Relaxed surfaces of Tm5Rh4Ge10 (P4/mbm)

Miller indices refer to the conventional cell with roughly a = 12.9 Å, c = 4.2 Å. A slab's termination, or an adsorbate's site, needn't be the most stable one. Unless it was free, the lattice is the bulk crystal's, which may come from another functional.

A (221) slab with H added as an adsorbate (60 Ge, 1 H, 24 Rh and 30 Tm atoms), relaxed in r2SCAN with the first 58 atoms held:
115
Lattice="15.4292 0 0 4.6513 14.7114 0 0 0 24.2995" pbc="T T F"
Ge 9.813 8.487 6.319
Ge 5.661 14.154 6.319
Ge 14.889 1.456 6.383
Ge 11.265 6.401 6.383
Tm 13.273 4.072 6.549
Ge 15.635 5.803 6.764
Ge 2.613 2.422 6.946
Ge 13.138 9.117 6.946
Rh 3.175 0.077 7.349
Rh 11.071 10.36 7.349
Tm 5.42 2.268 7.471
Tm 13.837 11.84 7.471
Rh 15.896 3.414 7.553
Rh 13.436 6.772 7.553
Ge 3.502 8.218 7.573
Tm 3.049 5.336 7.692
Tm 16.048 8.654 7.692
Rh 8.161 3.545 7.795
Rh 5.734 7.317 7.752
Rh 18.746 10.617 7.752
Rh 15.881 14.068 7.795
Ge 6.26 5.024 7.954
Ge 8.03 7.906 8.042
Ge 16.718 11.811 7.954
Ge 4.571 12.629 8.042
Ge 13.171 0.722 8.103
Ge 10.048 4.985 8.103
Tm 5.973 10.028 8.383
Ge 9.004 10.697 8.635
Ge 7.525 12.716 8.635
Tm 0.694 0.597 9.048
Ge 7.718 1.477 8.951
Tm 10.818 7.837 9.048
Ge 13.775 14.27 8.951
Tm 10.833 2.285 9.104
Tm 10.611 13.426 9.069
Ge 14.002 3.061 9.193
Ge 12.529 5.072 9.193
Ge 3.589 0.914 9.503
Ge 11.994 10.502 9.503
Ge 1.847 3.18 9.565
Tm 15.455 5.671 9.561
Ge 13.629 8.158 9.565
Ge 4.814 3.961 9.803
Ge 2.343 7.369 9.784
Ge 15.269 10.752 9.803
Rh 8.133 8.969 10.347
Rh 5.615 12.407 10.347
Rh 5.708 1.645 10.405
Rh 13.329 12.302 10.405
Tm 7.741 3.951 10.506
Tm 5.444 7.086 10.506
Tm 18.438 10.41 10.506
Tm 16.141 13.546 10.506
Rh 13.522 1.14 10.607
Rh 10.552 5.194 10.607
Rh 2.838 5.089 10.665
Rh 15.748 8.527 10.665
Ge 8.546 6.673 11.157
Ge 5.988 10.039 11.217
Ge 18.979 13.493 11.158
Ge 10.239 9.347 11.486
Tm 8.389 11.797 11.46
Ge 6.61 14.3 11.486
Ge 15.63 1.752 11.634
Ge 11.772 7.019 11.634
Tm 8.395 0.498 11.849
Ge 11.361 12.439 11.872
Ge 9.896 14.437 11.872
Ge 11.503 1.26 11.999
Ge 10.058 3.232 11.999
Tm 13.138 3.973 12.043
Tm 3.081 2.247 12.123
Tm 13.112 9.615 12.124
Ge 16.332 4.752 12.25
Ge 14.843 6.785 12.251
Ge 5.972 2.52 12.626
Tm 2.412 7.418 12.634
Ge 14.244 12.291 12.626
Ge 4.146 4.941 12.651
Ge 16.002 9.817 12.653
Ge 7.253 5.719 13.197
Ge 17.68 12.547 13.198
Tm 7.812 8.768 13.281
Tm 5.327 12.161 13.281
Ge 4.833 9.192 13.408
Rh 8.084 3.341 13.52
Rh 10.588 10.739 13.502
Rh 15.663 14.056 13.52
Rh 8.043 14.213 13.502
Tm 13.776 0.535 13.632
Tm 10.051 5.618 13.632
Rh 5.196 6.804 13.701
Rh 18.095 10.259 13.701
Rh 15.882 2.882 13.766
Rh 12.924 6.917 13.768
Ge 1.195 0.429 14.014
Ge 10.809 8.365 14.013
Ge 8.26 11.703 14.218
Tm 10.664 2.16 14.622
Tm 10.658 13.46 14.572
Ge 4.547 1.315 14.685
Ge 2.464 3.915 14.687
Ge 14.517 8.525 14.686
Ge 12.665 11.295 14.684
Ge 7.389 1.371 14.796
Ge 13.575 13.99 14.795
Tm 5.434 4.026 14.913
Tm 15.375 5.611 14.909
Tm 15.518 11.323 14.913
Ge 13.72 2.945 14.982
Ge 12.331 4.834 14.98
Ge 3.238 6.293 15.266
Ge 17.017 8.545 15.265
H 7.745 11.326 15.643

A (221) slab (60 Ge, 24 Rh and 30 Tm atoms), relaxed in r2SCAN with the first 56 atoms held:
114
Lattice="15.4292 0 0 4.6513 14.7114 0 0 0 24.2995" pbc="T T F"
Ge 3.226 6.29 6.507
Ge 17.01 8.535 6.507
Ge 13.714 2.931 6.766
Tm 5.433 4.035 6.848
Ge 12.318 4.836 6.766
Tm 15.526 11.32 6.848
Tm 15.375 5.612 6.85
Ge 7.382 1.366 7.012
Ge 13.568 13.983 7.012
Tm 10.664 2.161 7.138
Ge 2.453 3.914 7.137
Ge 14.512 8.515 7.137
Ge 4.559 1.328 7.155
Ge 12.681 11.302 7.155
Tm 10.646 13.451 7.229
Ge 8.297 11.731 7.585
Ge 1.223 0.46 7.818
Ge 10.848 8.383 7.818
Rh 15.855 2.856 8.055
Rh 5.17 6.79 8.103
Rh 12.892 6.901 8.055
Rh 18.073 10.238 8.103
Tm 13.803 0.548 8.185
Tm 10.073 5.64 8.185
Rh 8.054 3.348 8.265
Rh 10.556 10.745 8.316
Rh 15.66 14.026 8.265
Rh 8.039 14.181 8.316
Ge 4.828 9.189 8.427
Tm 7.815 8.827 8.473
Tm 5.383 12.146 8.473
Ge 7.252 5.743 8.596
Ge 17.703 12.539 8.596
Ge 4.173 4.884 9.132
Tm 2.352 7.375 9.135
Ge 15.955 9.862 9.132
Ge 5.914 2.618 9.193
Ge 14.32 12.206 9.193
Ge 16.327 4.765 9.503
Ge 14.854 6.776 9.503
Tm 13.159 3.988 9.593
Ge 11.498 1.261 9.742
Tm 3.063 2.244 9.742
Ge 10.058 3.227 9.742
Tm 13.104 9.6 9.742
Tm 8.397 0.5 9.891
Ge 11.353 12.424 9.98
Ge 9.88 14.435 9.98
Ge 15.641 1.87 10.291
Ge 11.887 6.994 10.291
Tm 8.426 11.825 10.349
Ge 10.252 9.338 10.352
Ge 6.605 14.316 10.352
Ge 8.613 6.745 10.59
Ge 6.109 10.128 10.571
Ge 19.067 13.535 10.59
Rh 2.838 5.095 11.107
Rh 15.752 8.527 11.106
Rh 13.527 1.142 11.176
Rh 10.557 5.198 11.175
Tm 5.48 7.077 11.332
Tm 18.445 10.447 11.325
Rh 5.724 1.658 11.391
Tm 7.79 4.016 11.354
Rh 13.349 12.313 11.391
Tm 16.217 13.57 11.35
Rh 8.143 8.946 11.547
Rh 5.597 12.424 11.546
Ge 4.88 4.031 11.996
Ge 2.487 7.475 11.974
Ge 15.355 10.791 11.997
Tm 15.519 5.719 12.159
Ge 3.607 0.905 12.29
Ge 1.975 3.196 12.313
Ge 13.682 8.271 12.311
Ge 11.993 10.521 12.291
Tm 10.779 2.241 12.499
Ge 14.038 3.088 12.552
Ge 12.557 5.096 12.565
Tm 10.624 13.435 12.71
Tm 0.699 0.622 12.755
Ge 7.737 1.499 12.836
Tm 10.845 7.835 12.754
Ge 13.799 14.281 12.835
Ge 9.047 10.725 13.156
Ge 7.567 12.75 13.152
Tm 5.995 10.05 13.425
Ge 13.12 0.813 13.683
Ge 10.125 4.896 13.687
Ge 8.05 7.886 13.813
Ge 4.555 12.661 13.815
Ge 6.248 5.023 13.948
Ge 16.716 11.807 13.941
Rh 8.161 3.554 14.036
Rh 15.886 14.07 14.034
Tm 3.07 5.369 14.1
Rh 5.756 7.327 14.089
Tm 16.083 8.667 14.102
Rh 18.761 10.638 14.083
Rh 15.897 3.428 14.237
Rh 13.449 6.771 14.238
Tm 5.405 2.274 14.306
Ge 3.527 8.239 14.271
Tm 13.843 11.825 14.309
Rh 3.167 0.097 14.464
Rh 11.087 10.34 14.462
Ge 2.609 2.445 14.888
Ge 13.162 9.11 14.889
Ge 15.607 5.783 14.985
Tm 13.22 4.03 15.197
Ge 14.859 1.489 15.413
Ge 11.29 6.362 15.417
Ge 9.86 8.443 15.492
Ge 5.641 14.21 15.495

A (110) slab (20 Ge, 8 Rh and 10 Tm atoms), relaxed in r2SCAN:
38
Lattice="4.2357 0 0 0 18.2371 0 0 0 24.4185" pbc="T T F"
Ge 0 2.959 7.476
Tm 0 0.098 8.007
Ge 0 5.093 8.475
Ge 2.118 16.543 8.808
Ge 2.118 1.723 8.966
Tm 2.118 13.576 9.098
Ge 2.118 7.99 9.192
Ge 2.118 10.559 9.198
Rh 0 15.928 9.784
Rh 0 11.615 9.884
Rh 0 6.983 9.963
Rh 0 2.232 10.065
Tm 2.118 4.59 10.402
Ge 0 9.398 10.861
Ge 0 13.791 10.982
Ge 0 18.028 10.972
Tm 2.118 1.504 12.209
Ge 0 3.411 12.209
Ge 0 5.88 12.209
Tm 2.118 7.779 12.209
Tm 2.118 11.694 12.209
Tm 2.118 15.841 12.209
Ge 0 13.791 13.437
Ge 0 18.028 13.447
Ge 0 9.398 13.558
Tm 2.118 4.59 14.016
Rh 0 2.232 14.353
Rh 0 6.983 14.455
Rh 0 11.615 14.534
Rh 0 15.928 14.635
Ge 2.118 7.99 15.227
Ge 2.118 10.559 15.221
Tm 2.118 13.576 15.32
Ge 2.118 1.723 15.452
Ge 2.118 16.543 15.611
Ge 0 5.093 15.944
Tm 0 0.098 16.411
Ge 0 2.959 16.942

A (110) slab with H added as an adsorbate (40 Ge, 1 H, 16 Rh and 20 Tm atoms), relaxed in r2SCAN with the first 44 atoms held:
77
Lattice="8.4715 0 0 0 18.2371 0 0 0 24.4185" pbc="T T F"
Ge 0 2.959 6.226
Ge 4.236 2.959 6.226
Tm 0 0.098 6.757
Tm 4.236 0.098 6.757
Ge 0 5.093 7.225
Ge 4.236 5.093 7.225
Ge 2.118 16.543 7.558
Ge 6.354 16.543 7.558
Ge 2.118 1.723 7.716
Ge 6.354 1.723 7.716
Tm 2.118 13.576 7.848
Tm 6.354 13.576 7.848
Ge 2.118 7.99 7.942
Ge 6.354 7.99 7.942
Ge 2.118 10.559 7.948
Ge 6.354 10.559 7.948
Rh 0 15.928 8.534
Rh 4.236 15.928 8.534
Rh 0 11.615 8.634
Rh 4.236 11.615 8.634
Rh 0 6.983 8.713
Rh 4.236 6.983 8.713
Rh 0 2.232 8.815
Rh 4.236 2.232 8.815
Tm 2.118 4.59 9.152
Tm 6.354 4.59 9.152
Ge 0 9.398 9.611
Ge 4.236 9.398 9.611
Ge 0 13.791 9.732
Ge 4.236 13.791 9.732
Ge 0 18.028 9.722
Ge 4.236 18.028 9.722
Tm 2.118 1.504 10.959
Tm 6.354 1.504 10.959
Ge 0 3.411 10.959
Ge 4.236 3.411 10.959
Ge 0 5.88 10.959
Ge 4.236 5.88 10.959
Tm 2.118 7.779 10.959
Tm 6.354 7.779 10.959
Tm 2.118 11.694 10.959
Tm 6.354 11.694 10.959
Tm 2.118 15.841 10.959
Tm 6.354 15.841 10.959
Ge 0.006 13.767 12.158
Ge 4.226 13.781 12.213
Ge 0.06 18.024 12.198
Ge 4.176 18.025 12.199
Ge 4.234 9.343 12.332
Ge 0.011 9.42 12.31
Tm 2.117 4.629 12.616
Tm 6.357 4.598 12.922
Rh 0.012 2.296 13.133
Rh 4.227 2.295 13.135
Rh 4.243 6.895 13.219
Rh 8.47 6.943 13.211
Rh 4.254 11.59 13.291
Rh 8.46 11.603 13.409
Rh 4.267 15.925 13.386
Rh 8.44 15.911 13.368
Ge 6.354 1.53 13.969
Ge 6.347 7.817 14.04
Ge 2.129 7.906 13.98
Ge 6.301 10.395 13.958
Ge 2.178 10.455 13.962
Tm 2.068 13.519 14.084
Tm 6.395 13.543 14.083
Ge 2.119 1.958 14.251
Ge 6.357 16.617 14.331
Ge 2.115 16.475 14.369
Ge 0.282 4.896 14.673
Ge 3.956 4.854 14.67
H 8.448 12.568 14.826
Tm 0.115 0.148 15.143
Tm 4.124 0.146 15.148
Ge 4.98 2.941 15.748
Ge 7.722 2.966 15.731

A (110) slab (40 Ge, 16 Rh and 20 Tm atoms), relaxed in r2SCAN with the first 44 atoms held:
76
Lattice="8.4715 0 0 0 18.2371 0 0 0 24.4185" pbc="T T F"
Ge 0 2.959 6.226
Ge 4.236 2.959 6.226
Tm 0 0.098 6.757
Tm 4.236 0.098 6.757
Ge 0 5.093 7.225
Ge 4.236 5.093 7.225
Ge 2.118 16.543 7.558
Ge 6.354 16.543 7.558
Ge 2.118 1.723 7.716
Ge 6.354 1.723 7.716
Tm 2.118 13.576 7.848
Tm 6.354 13.576 7.848
Ge 2.118 7.99 7.942
Ge 6.354 7.99 7.942
Ge 2.118 10.559 7.948
Ge 6.354 10.559 7.948
Rh 0 15.928 8.534
Rh 4.236 15.928 8.534
Rh 0 11.615 8.634
Rh 4.236 11.615 8.634
Rh 0 6.983 8.713
Rh 4.236 6.983 8.713
Rh 0 2.232 8.815
Rh 4.236 2.232 8.815
Tm 2.118 4.59 9.152
Tm 6.354 4.59 9.152
Ge 0 9.398 9.611
Ge 4.236 9.398 9.611
Ge 0 13.791 9.732
Ge 4.236 13.791 9.732
Ge 0 18.028 9.722
Ge 4.236 18.028 9.722
Tm 2.118 1.504 10.959
Tm 6.354 1.504 10.959
Ge 0 3.411 10.959
Ge 4.236 3.411 10.959
Ge 0 5.88 10.959
Ge 4.236 5.88 10.959
Tm 2.118 7.779 10.959
Tm 6.354 7.779 10.959
Tm 2.118 11.694 10.959
Tm 6.354 11.694 10.959
Tm 2.118 15.841 10.959
Tm 6.354 15.841 10.959
Ge 0.005 13.796 12.189
Ge 4.232 13.796 12.188
Ge 0.059 18.026 12.201
Ge 4.177 18.025 12.202
Ge 0.011 9.337 12.356
Ge 4.224 9.338 12.353
Tm 2.117 4.624 12.615
Tm 6.355 4.585 12.935
Rh 0.009 2.289 13.134
Rh 4.226 2.289 13.134
Rh 4.238 6.906 13.226
Rh 8.469 6.906 13.226
Rh 4.247 11.592 13.249
Rh 8.459 11.592 13.248
Rh 4.263 15.925 13.4
Rh 8.443 15.925 13.399
Ge 6.354 10.433 13.905
Ge 2.117 10.497 13.922
Ge 6.353 1.516 13.961
Ge 6.354 7.833 14.033
Ge 2.118 7.927 13.981
Tm 6.354 13.59 14.048
Tm 2.119 13.553 14.058
Ge 2.117 1.998 14.272
Ge 6.353 16.652 14.334
Ge 2.117 16.486 14.403
Ge 0.283 4.868 14.678
Ge 3.951 4.87 14.678
Tm 0.123 0.163 15.155
Tm 4.113 0.163 15.154
Ge 7.713 2.95 15.737
Ge 4.994 2.955 15.734
